Relaxed structures from a DFT study of a vacancy of Mo beside O on S's site in free-standing monolayer 2H-MoS2

They can include metastable forms and reference structures, such as a clean host or a free molecule. Learned potentials proposed many of the starting structures, and made any amorphous part.

A slab (Mo35OS71, charge -2), relaxed in HSE06:
107
Lattice="18.902 0 0 -9.451 16.3696 0 0 0 19" pbc="T T F"
S 0.06 2.051 7.8
S 3.182 1.888 7.998
S -1.574 4.599 8.017
S 1.624 4.638 8.007
S -0.003 7.33 8.035
S -4.739 15.477 8.036
S 6.32 1.828 8.077
S 9.475 1.818 8.088
S 12.649 1.805 8.086
S 15.874 1.759 8.088
S 7.899 4.546 8.087
S 11.051 4.532 8.091
S 14.203 4.515 8.071
S 4.755 4.578 8.062
S -3.156 7.289 8.065
S 3.158 7.311 8.058
S 6.31 7.279 8.089
S 9.464 7.263 8.095
S 12.612 7.259 8.087
S -4.738 10.01 8.077
S -1.596 10.028 8.068
S 1.557 10.023 8.07
S 4.703 9.993 8.08
S 7.867 9.981 8.096
S 11.029 9.987 8.096
S -6.344 12.744 8.067
S -0.025 12.741 8.076
S 3.117 12.717 8.08
S 6.252 12.673 8.087
S 9.41 12.689 8.07
S -3.186 12.752 8.083
S 4.683 15.416 8.08
S 7.779 15.354 8.096
S -1.579 15.465 8.072
S 1.562 15.454 8.084
S -8.266 15.694 8.554
Mo -1.36 2.776 9.523
Mo 1.584 2.798 9.491
Mo 3.202 0.109 9.57
Mo 7.893 2.728 9.63
Mo 11.064 2.715 9.634
Mo 14.255 2.701 9.614
Mo 4.726 2.758 9.6
Mo 9.473 5.444 9.639
Mo 12.634 5.434 9.63
Mo -3.139 5.462 9.602
Mo 0.014 5.508 9.559
Mo 3.168 5.5 9.598
Mo 6.316 5.46 9.628
Mo -4.72 8.188 9.625
Mo -1.578 8.204 9.607
Mo 1.567 8.204 9.607
Mo 4.716 8.187 9.629
Mo 7.882 8.17 9.641
Mo 11.04 8.167 9.639
Mo -6.299 10.921 9.63
Mo -3.17 10.924 9.622
Mo -0.023 10.924 9.621
Mo 3.125 10.906 9.63
Mo 6.264 10.873 9.639
Mo 9.442 10.889 9.64
Mo 7.839 13.542 9.636
Mo 1.549 13.634 9.63
Mo 4.681 13.605 9.635
Mo 10.96 13.568 9.622
Mo -4.776 13.674 9.614
Mo -1.596 13.653 9.623
Mo 6.297 16.245 9.624
Mo -3.158 16.367 9.612
Mo -0.007 16.367 9.63
Mo 3.14 16.355 9.631
O 0.047 2.059 10.528
S -8.292 15.749 10.575
S 15.944 1.776 11.098
S 3.086 1.882 11.124
S -1.518 4.551 11.116
S 1.574 4.566 11.104
S -0.003 7.286 11.145
S 6.289 1.823 11.154
S 9.47 1.815 11.176
S 12.668 1.81 11.17
S 7.888 4.541 11.18
S 11.059 4.531 11.18
S 14.231 4.511 11.162
S 4.723 4.562 11.157
S -3.136 7.272 11.159
S 3.135 7.286 11.167
S 6.297 7.27 11.179
S 9.465 7.261 11.187
S 12.625 7.256 11.178
S -4.729 10.01 11.176
S -1.594 10.013 11.166
S 1.547 10.004 11.169
S 4.693 9.986 11.187
S 7.865 9.982 11.187
S 11.038 9.992 11.178
S -0.032 12.735 11.174
S 3.112 12.714 11.185
S 6.251 12.677 11.188
S 9.423 12.702 11.2
S -6.338 12.76 11.179
S -3.192 12.757 11.157
S 4.688 15.425 11.18
S 7.777 15.37 11.169
S -4.775 15.501 11.158
S -1.596 15.466 11.172
S 1.56 15.454 11.178

A slab (Mo35OS71, charge +1, net moment 1 μB), relaxed in rev-vdW-DF2:
107
Lattice="19.0201 0 0 -9.5101 16.4719 0 0 0 19" pbc="T T F"
S 0 1.922 7.841
S 3.119 1.826 8.012
S 6.322 1.837 8.019
S 9.51 1.838 8.024
S 12.698 1.837 8.019
S 15.901 1.825 8.013
S -1.602 4.613 7.975
S 1.602 4.614 7.975
S 4.757 4.567 8.006
S 7.925 4.569 8.021
S 11.095 4.568 8.02
S 14.263 4.567 8.006
S -3.178 7.332 7.995
S 3.178 7.333 7.995
S 6.342 7.309 8.013
S 9.51 7.306 8.016
S 12.678 7.309 8.013
S 0 7.356 7.974
S 7.924 10.05 8.004
S 11.095 10.049 8.003
S -4.755 10.063 8.003
S -1.587 10.082 7.998
S 1.587 10.082 7.998
S 4.755 10.063 8.004
S -6.32 12.789 7.991
S -3.167 12.818 8.002
S 0 12.826 8.007
S 3.167 12.818 8.002
S 6.319 12.789 7.993
S 9.51 12.805 7.977
S -7.935 15.533 8.015
S 7.938 15.534 8.02
S -4.759 15.559 8.007
S -1.586 15.569 8.013
S 1.586 15.569 8.014
S 4.759 15.559 8.008
Mo -1.465 2.773 9.517
Mo 1.465 2.773 9.516
Mo 0 5.528 9.534
Mo -7.91 13.721 9.543
Mo 7.91 13.721 9.543
Mo 6.332 0.008 9.58
Mo 9.51 0.006 9.586
Mo 12.688 0.008 9.58
Mo 4.714 2.74 9.581
Mo 7.914 2.744 9.591
Mo 11.106 2.744 9.591
Mo 14.306 2.74 9.581
Mo 3.178 5.501 9.562
Mo 6.335 5.481 9.585
Mo 9.51 5.482 9.59
Mo 12.685 5.481 9.584
Mo 15.842 5.501 9.562
Mo -4.756 8.236 9.575
Mo -1.585 8.247 9.56
Mo 1.584 8.247 9.56
Mo 4.755 8.236 9.575
Mo 7.925 8.227 9.581
Mo 11.095 8.227 9.58
Mo -3.172 10.987 9.571
Mo 0 10.992 9.569
Mo 3.172 10.987 9.571
Mo 6.345 10.97 9.572
Mo 9.51 10.981 9.564
Mo 12.675 10.97 9.571
Mo -4.757 13.724 9.569
Mo -1.589 13.734 9.577
Mo 1.588 13.734 9.577
Mo 4.756 13.724 9.57
Mo -6.375 16.445 9.576
Mo 6.375 16.445 9.578
O 0 2.105 10.619
S 3.057 1.83 11.118
S 15.962 1.831 11.12
S -1.56 4.59 11.107
S 1.56 4.589 11.107
S 4.734 4.57 11.147
S 14.286 4.57 11.147
S -3.163 7.326 11.136
S 0 7.332 11.125
S 3.162 7.326 11.136
S 6.336 7.315 11.149
S 12.684 7.316 11.149
S -4.755 10.066 11.141
S -1.585 10.072 11.135
S 1.584 10.072 11.135
S 4.754 10.066 11.142
S 7.93 10.063 11.143
S 11.09 10.063 11.142
S -6.341 12.809 11.133
S -3.174 12.815 11.143
S 0 12.818 11.142
S 3.173 12.815 11.144
S 6.341 12.81 11.134
S 9.51 12.828 11.114
S -7.983 15.574 11.067
S -4.768 15.552 11.138
S -1.591 15.561 11.15
S 4.766 15.552 11.139
S 7.979 15.574 11.071
S 6.309 1.833 11.152
S 9.51 1.833 11.157
S 12.711 1.833 11.153
S 7.919 4.572 11.159
S 11.101 4.572 11.159
S 9.51 7.316 11.154
S 1.59 15.561 11.15

A slab (Mo35OS71), relaxed in rev-vdW-DF2:
107
Lattice="19.0201 0 0 -9.5101 16.4719 0 0 0 19" pbc="T T F"
S 0.014 2.043 7.777
S -7.831 15.495 7.798
S -6.322 12.737 7.93
S -4.686 15.576 7.93
S 3.164 1.859 7.963
S -1.609 4.635 7.999
S 1.622 4.665 7.985
S -3.178 7.332 8.037
S 0.004 7.37 8.016
S -4.75 10.041 8.027
S 11.085 10.035 8.045
S -1.581 10.076 8.032
S -3.152 12.806 8.005
S 0.007 12.819 8.047
S 9.482 12.782 7.989
S 7.841 15.509 8.041
S -1.561 15.57 8.041
S 9.52 1.839 8.083
S 12.7 1.829 8.08
S 15.916 1.797 8.067
S 6.346 1.851 8.054
S 4.77 4.575 8.064
S 7.93 4.574 8.089
S 11.096 4.566 8.087
S 14.263 4.555 8.059
S 3.187 7.342 8.056
S 6.346 7.313 8.09
S 9.507 7.304 8.085
S 12.676 7.3 8.066
S 7.923 10.048 8.075
S 1.591 10.08 8.054
S 4.752 10.057 8.074
S 3.157 12.806 8.066
S 6.298 12.774 8.056
S 4.72 15.54 8.071
S 1.581 15.562 8.072
Mo -1.445 2.796 9.529
Mo 1.499 2.787 9.455
Mo -7.867 13.702 9.456
Mo -4.781 13.739 9.52
Mo -6.309 16.418 9.452
Mo 6.337 0 9.588
Mo 9.506 0.001 9.637
Mo 12.67 0 9.644
Mo 4.719 2.724 9.605
Mo 7.92 2.741 9.646
Mo 14.314 2.732 9.631
Mo -3.176 5.504 9.603
Mo 0.004 5.531 9.558
Mo 3.177 5.505 9.613
Mo 12.692 5.478 9.641
Mo -4.753 8.235 9.617
Mo -1.586 8.249 9.601
Mo 1.584 8.247 9.615
Mo 4.754 8.236 9.647
Mo 11.1 8.227 9.636
Mo -6.336 10.972 9.58
Mo -3.177 10.985 9.589
Mo -0.007 10.989 9.613
Mo 3.164 10.98 9.637
Mo 6.334 10.966 9.641
Mo 9.524 10.988 9.611
Mo -1.592 13.734 9.598
Mo 1.576 13.726 9.634
Mo 4.735 13.713 9.636
Mo 7.907 13.713 9.573
S -8.711 15.995 9.593
Mo 6.342 16.4 9.637
Mo 11.112 2.74 9.654
Mo 6.337 5.479 9.653
Mo 9.515 5.482 9.659
Mo 7.931 8.23 9.654
O -0.009 2.086 10.572
S 3.001 1.747 11.062
S 16 1.82 11.143
S -1.55 4.588 11.132
S 1.559 4.55 11.117
S -3.216 12.834 11.13
S -6.36 12.865 11.096
S 9.564 12.902 11.112
S -4.83 15.549 11.095
S 6.298 1.81 11.182
S 9.51 1.824 11.214
S 12.724 1.83 11.21
S 4.723 4.541 11.191
S 7.92 4.563 11.223
S 11.111 4.569 11.221
S 14.3 4.561 11.194
S -3.161 7.327 11.178
S -0.005 7.323 11.165
S 3.154 7.318 11.197
S 6.337 7.314 11.22
S 9.521 7.321 11.22
S 12.695 7.318 11.2
S -4.756 10.081 11.167
S -1.6 10.077 11.17
S 1.568 10.068 11.191
S 4.748 10.065 11.214
S 7.947 10.083 11.203
S 11.111 10.082 11.179
S -0.026 12.814 11.184
S 3.155 12.806 11.209
S 6.352 12.81 11.186
S 4.732 15.54 11.205
S 7.897 15.545 11.164
S -1.612 15.552 11.179
S 1.572 15.553 11.209

A slab (Mo35OS71, charge -1, net moment 1 μB), relaxed in r2SCAN+rVV10:
107
Lattice="19.0338 0 0 -9.5169 16.4837 0 0 0 19" pbc="T T F"
S 0.058 2.061 7.8
S 3.178 1.882 8.007
S -1.594 4.628 8.014
S 1.631 4.687 7.995
S -0.003 7.385 8.025
S -4.749 15.569 8.021
S 6.358 1.843 8.069
S 9.538 1.836 8.081
S 12.729 1.826 8.078
S 15.956 1.794 8.067
S 4.784 4.605 8.053
S 7.951 4.58 8.08
S 11.123 4.57 8.084
S 14.293 4.556 8.064
S -3.178 7.342 8.055
S 6.355 7.33 8.079
S 9.529 7.317 8.086
S 12.698 7.314 8.079
S 3.184 7.364 8.051
S -4.765 10.077 8.07
S -1.6 10.098 8.059
S 1.575 10.097 8.061
S 4.744 10.069 8.07
S 7.927 10.055 8.085
S 11.108 10.06 8.088
S -6.372 12.825 8.055
S -3.194 12.835 8.074
S -0.015 12.834 8.067
S 3.15 12.815 8.07
S 6.305 12.773 8.074
S 9.489 12.787 8.062
S 4.732 15.542 8.074
S 7.865 15.485 8.085
S -1.58 15.577 8.066
S 1.582 15.569 8.075
S -8.277 15.777 8.526
Mo -1.418 2.783 9.524
Mo 1.527 2.838 9.484
Mo 6.344 0.001 9.615
Mo 9.518 0.003 9.631
Mo 3.265 0.062 9.579
Mo 7.942 2.749 9.631
Mo 11.136 2.74 9.637
Mo 14.345 2.727 9.618
Mo 4.748 2.775 9.601
Mo -3.164 5.505 9.602
Mo 0.013 5.549 9.557
Mo 3.192 5.536 9.598
Mo 6.355 5.498 9.629
Mo 9.535 5.487 9.64
Mo 12.716 5.478 9.632
Mo -4.752 8.245 9.627
Mo 4.754 8.248 9.628
Mo 7.938 8.231 9.64
Mo 11.116 8.228 9.64
Mo -1.588 8.262 9.606
Mo 1.581 8.263 9.606
Mo -6.338 10.994 9.632
Mo -3.185 10.998 9.623
Mo -0.015 11.003 9.62
Mo 3.156 10.989 9.628
Mo 6.319 10.958 9.636
Mo 9.511 10.973 9.639
Mo -1.598 13.749 9.624
Mo 1.571 13.736 9.629
Mo 4.729 13.712 9.631
Mo 7.895 13.673 9.628
Mo 11.065 13.651 9.622
Mo -4.797 13.76 9.616
Mo 6.361 16.397 9.622
Mo 3.169 16.479 9.631
O 0.049 2.106 10.563
S -8.336 15.858 10.564
S 16.036 1.809 11.12
S 3.082 1.881 11.114
S -1.536 4.581 11.116
S 1.575 4.607 11.114
S 6.327 1.84 11.165
S 9.533 1.833 11.187
S 12.748 1.828 11.182
S 4.752 4.59 11.168
S 7.939 4.575 11.189
S 11.131 4.568 11.192
S 14.323 4.554 11.173
S -3.156 7.325 11.169
S -0.002 7.339 11.152
S 3.161 7.34 11.173
S 6.342 7.323 11.188
S 9.529 7.316 11.196
S 12.711 7.312 11.188
S -4.756 10.076 11.186
S -1.596 10.083 11.174
S 1.567 10.079 11.176
S 4.735 10.063 11.193
S 7.924 10.058 11.194
S 11.114 10.065 11.188
S -6.366 12.842 11.192
S -3.2 12.839 11.168
S -0.02 12.827 11.182
S 3.147 12.813 11.19
S 6.306 12.779 11.191
S 9.496 12.805 11.2
S 4.74 15.549 11.181
S 7.859 15.498 11.167
S -4.781 15.589 11.18
S -1.595 15.577 11.181
S 1.581 15.568 11.187

A slab (Mo35OS71, charge -1, net moment 1 μB), relaxed in rev-vdW-DF2:
107
Lattice="19.0201 0 0 -9.5101 16.4719 0 0 0 19" pbc="T T F"
S 0.062 2.031 7.797
S 6.357 1.842 8.049
S 3.19 1.885 7.982
S -1.589 4.612 8
S 4.783 4.603 8.034
S 14.284 4.553 8.044
S 1.631 4.671 7.979
S -3.173 7.334 8.034
S -0.001 7.372 8.007
S 3.181 7.355 8.031
S -4.762 10.07 8.047
S -1.599 10.089 8.038
S 1.574 10.086 8.04
S 4.74 10.06 8.049
S -6.369 12.817 8.031
S -0.014 12.823 8.045
S 3.149 12.805 8.048
S 9.484 12.776 8.038
S -4.752 15.564 8.001
S -1.58 15.565 8.043
S 9.533 1.835 8.059
S 12.72 1.825 8.058
S 15.942 1.793 8.053
S 7.946 4.577 8.059
S 11.116 4.566 8.063
S 6.351 7.325 8.059
S 9.523 7.312 8.065
S 12.69 7.308 8.058
S 7.921 10.047 8.063
S 11.1 10.053 8.066
S -3.194 12.827 8.052
S 6.3 12.762 8.052
S 4.733 15.533 8.054
S 7.865 15.472 8.068
S 1.582 15.557 8.053
S -8.286 15.773 8.498
Mo -1.414 2.769 9.528
Mo 1.544 2.819 9.484
Mo 6.338 -0.001 9.603
Mo 9.51 0.001 9.621
Mo 3.252 0.079 9.567
Mo 7.939 2.747 9.622
Mo 11.128 2.738 9.628
Mo 14.332 2.726 9.612
Mo 4.75 2.774 9.593
Mo -3.16 5.498 9.595
Mo 0.015 5.537 9.553
Mo 3.191 5.529 9.592
Mo 6.353 5.495 9.62
Mo 9.53 5.483 9.631
Mo 12.708 5.475 9.623
Mo -4.747 8.239 9.617
Mo 4.751 8.24 9.62
Mo 7.933 8.226 9.631
Mo 11.11 8.223 9.63
Mo -1.585 8.253 9.598
Mo 1.581 8.254 9.598
Mo 6.315 10.949 9.627
Mo -6.333 10.988 9.621
Mo -3.183 10.99 9.612
Mo -0.015 10.993 9.61
Mo 3.154 10.979 9.618
Mo 9.504 10.964 9.629
Mo 11.055 13.645 9.611
Mo -1.597 13.74 9.612
Mo 1.57 13.725 9.619
Mo 4.728 13.701 9.622
Mo 7.89 13.662 9.618
Mo -4.797 13.755 9.603
Mo 6.356 16.391 9.618
Mo 3.166 16.466 9.622
O 0.05 2.078 10.568
S -8.354 15.861 10.556
S 16.013 1.807 11.131
S 3.095 1.879 11.127
S -1.534 4.574 11.125
S 1.579 4.596 11.121
S 6.327 1.837 11.168
S 9.527 1.83 11.19
S 12.737 1.826 11.186
S 4.752 4.588 11.173
S 7.935 4.572 11.192
S 11.123 4.565 11.195
S 14.312 4.552 11.178
S -3.153 7.319 11.173
S -0.001 7.33 11.157
S 3.159 7.333 11.177
S 6.339 7.319 11.191
S 9.524 7.312 11.199
S 12.703 7.308 11.191
S -4.753 10.07 11.187
S -1.595 10.075 11.176
S 1.566 10.07 11.178
S 4.731 10.055 11.196
S 7.919 10.051 11.197
S 11.108 10.059 11.189
S -6.362 12.836 11.192
S -3.2 12.833 11.167
S -0.021 12.817 11.183
S 3.145 12.803 11.192
S 6.303 12.769 11.195
S 9.491 12.795 11.203
S 4.737 15.537 11.185
S 7.859 15.485 11.168
S -4.784 15.582 11.176
S -1.595 15.565 11.182
S 1.58 15.555 11.189

A slab (Mo35OS71, charge -2), relaxed in rev-vdW-DF2:
107
Lattice="19.0201 0 0 -9.5101 16.4719 0 0 0 19" pbc="T T F"
S 0.067 2.043 7.782
S 3.205 1.899 7.975
S 14.296 4.548 8.048
S -1.58 4.623 7.995
S 4.788 4.607 8.04
S 1.637 4.664 7.982
S -3.17 7.337 8.041
S 0.001 7.376 8.012
S 3.181 7.358 8.035
S -1.601 10.092 8.045
S 1.571 10.088 8.047
S -6.378 12.83 8.045
S 9.476 12.774 8.044
S -4.765 15.574 8.012
S -1.584 15.564 8.049
S 6.362 1.841 8.055
S 9.538 1.832 8.066
S 12.73 1.818 8.063
S 15.968 1.776 8.059
S 7.951 4.577 8.066
S 11.124 4.564 8.069
S 6.353 7.327 8.066
S 9.527 7.312 8.073
S 12.696 7.308 8.065
S 7.921 10.048 8.072
S -4.763 10.076 8.055
S 4.737 10.059 8.056
S 11.101 10.055 8.074
S -3.198 12.832 8.059
S -0.018 12.823 8.053
S 3.143 12.801 8.057
S 6.297 12.757 8.061
S 4.724 15.519 8.057
S 7.851 15.455 8.076
S 1.578 15.553 8.061
S -8.325 15.806 8.536
Mo -1.373 2.78 9.515
Mo 1.59 2.814 9.491
Mo 3.228 0.11 9.568
Mo 7.945 2.746 9.628
Mo 11.137 2.733 9.632
Mo 14.347 2.719 9.611
Mo 4.758 2.776 9.598
Mo -3.152 5.499 9.6
Mo 0.019 5.54 9.555
Mo 3.191 5.536 9.595
Mo 6.358 5.497 9.626
Mo 9.536 5.482 9.637
Mo 12.717 5.472 9.628
Mo -4.744 8.243 9.623
Mo 4.749 8.24 9.626
Mo 7.935 8.226 9.638
Mo 11.114 8.223 9.636
Mo -1.583 8.257 9.604
Mo 1.582 8.256 9.604
Mo 6.308 10.946 9.636
Mo -6.334 10.995 9.627
Mo -3.184 10.995 9.62
Mo -0.017 10.994 9.618
Mo 3.15 10.977 9.627
Mo 9.506 10.963 9.637
Mo 7.891 13.636 9.631
Mo -1.6 13.74 9.62
Mo 1.566 13.722 9.628
Mo 4.72 13.694 9.631
Mo 11.034 13.659 9.619
Mo -4.798 13.761 9.611
Mo 6.351 16.361 9.617
Mo -3.175 16.47 9.61
Mo -0.002 16.47 9.628
Mo 3.165 16.459 9.628
O 0.06 2.054 10.543
S -8.348 15.855 10.592
S 16.043 1.793 11.115
S 3.108 1.893 11.144
S -1.524 4.573 11.129
S 1.586 4.595 11.123
S 6.331 1.836 11.173
S 9.533 1.828 11.195
S 12.751 1.822 11.188
S 14.324 4.544 11.179
S 4.755 4.592 11.175
S 7.94 4.572 11.198
S 11.132 4.562 11.198
S -3.15 7.32 11.177
S 0.001 7.33 11.161
S 3.158 7.333 11.185
S 6.34 7.319 11.197
S 9.529 7.311 11.204
S 12.709 7.306 11.195
S -4.754 10.076 11.194
S -1.598 10.077 11.183
S 1.562 10.069 11.187
S 4.727 10.052 11.205
S 7.919 10.05 11.204
S 11.11 10.06 11.195
S -6.371 12.846 11.195
S -3.204 12.838 11.175
S -0.025 12.817 11.192
S 3.139 12.798 11.202
S 6.296 12.763 11.206
S 9.489 12.788 11.218
S 4.732 15.529 11.194
S 7.848 15.473 11.178
S -4.801 15.597 11.176
S -1.601 15.565 11.19
S 1.577 15.553 11.196
